Relaxed structures: Pm-3m LaB6(111) on P63/mmc MgMoN2(10-10)

2 cells of LaB6(111) on 2 of MgMoN2(10-10), with [10-1] along [1-210]; the film is strained by +3.4% and −0.9% in the plane and −0.8% along its normal. The learned potential PET-MAD placed the film on the substrate, for up to three pairs of terminations. DFT then relaxed up to 6 Å on each side of the interface, with the rest of the substrate held and the rest of the film rigid, and the same atoms of each slab alone.

The interface (60 B, 10 La, 36 Mg, 36 Mo and 72 N atoms), relaxed in r2SCAN+rVV10:
214
Lattice="5.8126 0 0 0 10.5045 0 0 0 50.4" pbc="T T F"
Mo 2.902 7.877 7.595
Mo 5.809 7.877 7.595
N 1.452 6.571 8.22
N 4.358 6.571 8.22
N 1.452 9.183 8.223
N 4.359 9.183 8.223
Mg 0 0.058 9.048
Mg 2.906 0.058 9.048
Mg 2.906 5.196 9.049
Mg 5.812 5.196 9.049
N 1.452 1.326 9.893
N 4.359 1.326 9.893
N 1.452 3.925 9.893
N 4.358 3.925 9.893
Mo 1.453 7.878 9.946
Mo 4.359 7.878 9.946
Mo 0.003 2.626 10.663
Mo 2.91 2.626 10.663
N 2.906 6.595 10.758
N 5.812 6.595 10.758
N 0 9.161 10.758
N 2.906 9.161 10.758
Mg 1.454 0.024 11.562
Mg 4.361 0.024 11.562
Mg 1.453 5.229 11.562
Mg 4.359 5.229 11.562
N 0.001 1.36 12.409
N 2.908 1.36 12.409
N 0.001 3.893 12.408
N 2.907 3.893 12.408
Mo 0.001 7.878 12.419
Mo 2.907 7.878 12.419
Mo 1.453 2.626 13.237
Mo 4.359 2.626 13.237
N 1.453 6.586 13.237
N 4.359 6.586 13.237
N 1.453 9.171 13.237
N 4.359 9.171 13.237
Mg 0 0 14.076
Mg 2.906 0 14.076
Mg 0 5.252 14.076
Mg 2.906 5.252 14.076
N 1.453 1.334 14.915
N 4.359 1.334 14.915
N 1.453 3.918 14.915
N 4.359 3.918 14.915
Mo 1.453 7.878 14.915
Mo 4.359 7.878 14.915
Mo 0 2.626 15.754
Mo 2.906 2.626 15.754
N 0 6.586 15.754
N 2.906 6.586 15.754
N 0 9.171 15.754
N 2.906 9.171 15.754
Mg 1.453 0 16.593
Mg 4.359 0 16.593
Mg 1.453 5.252 16.593
Mg 4.359 5.252 16.593
N 0 1.334 17.432
N 2.906 1.334 17.432
N 0 3.918 17.432
N 2.906 3.918 17.432
Mo 0 7.878 17.432
Mo 2.906 7.878 17.432
Mo 1.453 2.626 18.271
Mo 4.359 2.626 18.271
N 1.453 6.586 18.271
N 4.359 6.586 18.271
N 1.453 9.171 18.271
N 4.359 9.171 18.271
Mg 0 0 19.11
Mg 2.906 0 19.11
Mg 0 5.252 19.11
Mg 2.906 5.252 19.11
N 1.453 1.334 19.949
N 4.359 1.334 19.949
N 1.453 3.918 19.949
N 4.359 3.918 19.949
Mo 1.453 7.878 19.949
Mo 4.359 7.878 19.949
Mo 0 2.626 20.788
Mo 2.906 2.626 20.788
N 0 6.586 20.788
N 2.906 6.586 20.788
N 0 9.171 20.788
N 2.906 9.171 20.788
Mg 1.453 0 21.627
Mg 4.359 0 21.627
Mg 1.453 5.252 21.627
Mg 4.359 5.252 21.627
N 0 1.334 22.466
N 2.906 1.334 22.466
N 0 3.918 22.466
N 2.906 3.918 22.466
Mo 0 7.878 22.466
Mo 2.906 7.878 22.466
Mo 1.453 2.626 23.305
Mo 4.359 2.626 23.305
N 1.453 6.586 23.305
N 4.359 6.586 23.305
N 1.453 9.171 23.305
N 4.359 9.171 23.305
Mg 0 0 24.144
Mg 2.906 0 24.144
Mg 0 5.252 24.144
Mg 2.906 5.252 24.144
N 1.454 1.339 24.97
N 4.359 1.337 24.968
N 1.454 3.916 24.969
N 4.36 3.916 24.967
Mo 1.454 7.88 24.994
Mo 4.361 7.88 24.994
Mo 2.91 2.627 25.801
Mo 5.81 2.628 25.799
N 0.003 6.611 25.83
N 2.908 6.609 25.831
N 0.002 9.151 25.832
N 2.908 9.151 25.83
Mg 1.45 5.272 26.667
Mg 4.367 5.269 26.663
Mg 1.459 10.495 26.672
Mg 4.356 10.494 26.669
N 2.909 1.35 27.474
N 5.811 1.35 27.46
N 2.915 3.907 27.457
N 5.804 3.915 27.463
Mo 0.003 7.882 27.57
Mo 2.91 7.882 27.569
Mo 1.447 2.648 28.262
Mo 4.366 2.623 28.299
N 1.461 6.575 28.323
N 4.366 6.574 28.316
N 1.46 9.188 28.324
N 4.358 9.187 28.319
Mg 2.932 5.276 29.134
Mg 0.002 5.335 29.221
Mg 0.002 10.46 29.16
Mg 2.912 10.459 29.216
N 1.412 1.364 29.9
N 4.382 3.889 29.989
N 1.472 3.953 29.958
N 4.418 1.315 30.055
Mo 2.856 2.595 30.725
Mo 0.038 2.692 30.753
B 1.474 2.645 32.575
B 5.257 6.517 32.641
B 0.261 7.933 32.623
B 4.445 7.935 32.621
B 2.399 1.248 32.687
B 3.225 2.678 32.799
La 5.184 0.367 33.017
La 2.353 5.802 33.065
B 0.323 3.499 33.433
B 5.277 5.036 33.416
B 1.48 8.724 33.409
B 3.224 8.728 33.403
B 2.349 10.269 33.416
B 4.385 3.514 33.558
B 5.314 3.009 34.935
B 0.368 4.558 34.881
B 4.438 4.574 34.927
B 2.359 8.223 34.879
B 1.472 9.763 34.867
B 3.237 9.765 34.87
La 2.357 2.25 35.344
La 5.284 7.557 35.424
B 0.34 0.019 35.836
B 4.384 0.021 35.839
B 5.286 1.576 35.829
B 1.512 5.293 35.841
B 2.378 6.834 35.832
B 3.274 5.303 35.864
B 0.344 1.066 37.271
B 4.398 1.07 37.27
B 2.375 4.776 37.288
B 1.492 6.33 37.273
B 3.251 6.336 37.282
B 5.27 10.021 37.282
La 5.278 4.084 37.765
La 2.372 9.336 37.765
B 1.492 1.835 38.233
B 3.255 1.839 38.232
B 2.37 3.35 38.218
B 0.349 7.091 38.232
B 4.398 7.087 38.233
B 5.276 8.602 38.218
B 2.373 1.312 39.676
B 1.493 2.858 39.678
B 3.249 2.86 39.677
B 5.279 6.565 39.676
B 0.343 8.112 39.677
B 4.4 8.11 39.678
La 5.282 0.571 40.072
La 2.376 5.824 40.072
B 0.332 3.611 40.645
B 4.412 3.612 40.646
B 5.279 5.138 40.624
B 1.505 8.864 40.646
B 3.239 8.863 40.645
B 2.372 10.39 40.624
B 5.279 3.13 42.13
B 0.33 4.645 42.114
B 4.417 4.646 42.115
B 2.373 8.382 42.13
B 1.511 9.898 42.115
B 3.236 9.897 42.114
La 2.369 2.339 42.414
La 5.276 7.591 42.414
B 0.275 0.213 42.814
B 4.475 0.208 42.813
B 5.278 1.617 42.822
B 1.569 5.461 42.813
B 3.181 5.465 42.814
B 2.371 6.869 42.822

The strained slab of Pm-3m LaB6(111) alone (60 B and 10 La atoms), relaxed in r2SCAN+rVV10:
70
Lattice="5.8126 0 0 0 10.5045 0 0 0 24" pbc="T T F"
B 2.387 1.277 6.928
B 1.575 2.683 6.932
B 3.2 2.683 6.932
B 5.294 6.529 6.928
B 0.294 7.935 6.932
B 4.481 7.935 6.932
La 5.293 0.548 7.353
La 2.387 5.8 7.353
B 5.293 5.024 7.646
B 2.387 10.276 7.646
B 0.355 3.498 7.676
B 4.42 3.498 7.675
B 1.514 8.75 7.675
B 3.262 8.75 7.676
B 5.294 3.001 9.14
B 0.357 4.549 9.121
B 4.417 4.549 9.12
B 2.387 8.254 9.14
B 1.51 9.801 9.12
B 3.263 9.801 9.121
La 2.387 2.311 9.701
La 5.293 7.562 9.701
B 0.364 0.042 10.091
B 4.409 0.043 10.091
B 5.293 1.591 10.082
B 1.503 5.295 10.091
B 3.27 5.295 10.091
B 2.387 6.843 10.082
B 0.36 1.082 11.526
B 4.415 1.084 11.526
B 2.386 4.782 11.536
B 1.509 6.336 11.526
B 3.266 6.334 11.526
B 5.292 10.035 11.536
La 5.293 4.092 12.015
La 2.386 9.344 12.015
B 1.506 1.843 12.484
B 3.27 1.847 12.483
B 2.385 3.358 12.468
B 0.364 7.099 12.483
B 4.413 7.095 12.484
B 5.291 8.61 12.468
B 2.387 1.321 13.927
B 1.508 2.866 13.928
B 3.264 2.868 13.928
B 5.294 6.573 13.927
B 0.358 8.121 13.928
B 4.414 8.119 13.928
La 5.297 0.58 14.323
La 2.391 5.832 14.323
B 0.347 3.619 14.895
B 4.426 3.62 14.896
B 5.293 5.146 14.875
B 1.52 8.872 14.896
B 3.254 8.872 14.895
B 2.387 10.398 14.875
B 5.294 3.138 16.38
B 0.345 4.653 16.365
B 4.432 4.654 16.366
B 2.387 8.391 16.38
B 1.526 9.906 16.366
B 3.251 9.905 16.365
La 2.384 2.347 16.665
La 5.29 7.599 16.665
B 0.289 0.221 17.065
B 4.49 0.217 17.064
B 5.293 1.626 17.073
B 1.583 5.469 17.064
B 3.196 5.473 17.065
B 2.386 6.878 17.073
